Relaxed crystal structures

GeCl2F2 (P21/c), relaxed in r2SCAN+D4:
{"group": "P2_1/c", "cell": {"a": 9.241, "b": 6.698, "c": 8.216, "beta": 107.35}, "sites": [["Ge", "4e", 0.2241, 0.922, 0.0931], ["Cl", "4e", 0.4204, 0.8811, 0.2999], ["Cl", "4e", 0.2623, 0.1087, 0.906], ["F", "4e", 0.0876, 0.0234, 0.1691], ["F", "4e", 0.1591, 0.6947, 0.0111]]}

GeCl3F (P21/c), relaxed in r2SCAN+D4:
{"group": "P2_1/c", "cell": {"a": 9.237, "b": 6.752, "c": 9.1, "beta": 109.58}, "sites": [["Ge", "4e", 0.2385, 0.9282, 0.0997], ["Cl", "4e", 0.439, 0.9221, 0.2979], ["F", "4e", 0.0996, 0.0386, 0.1584], ["Cl", "4e", 0.2694, 0.1064, 0.9229], ["Cl", "4e", 0.1647, 0.6405, 0.0225]]}

GeHCl3 (P21/c), relaxed in r2SCAN+D4:
{"group": "P2_1/c", "cell": {"a": 9.402, "b": 7.037, "c": 7.883, "beta": 99.7}, "sites": [["Ge", "4e", 0.2215, 0.9571, 0.1522], ["Cl", "4e", 0.4124, 0.8593, 0.3095], ["H", "4e", 0.1295, 0.078, 0.249], ["Cl", "4e", 0.2844, 0.1094, 0.9432], ["Cl", "4e", 0.0983, 0.7155, 0.0449]]}

GeHCl2F (P21/c), relaxed in r2SCAN+D4:
{"group": "P2_1/c", "cell": {"a": 9.415, "b": 7.783, "c": 5.838, "beta": 85.15}, "sites": [["Ge", "4e", 0.1917, 0.952, 0.1737], ["Cl", "4e", 0.3983, 0.9103, 0.2753], ["H", "4e", 0.0861, 0.0316, 0.3502], ["Cl", "4e", 0.2108, 0.0995, 0.8633], ["F", "4e", 0.1284, 0.7565, 0.0823]]}
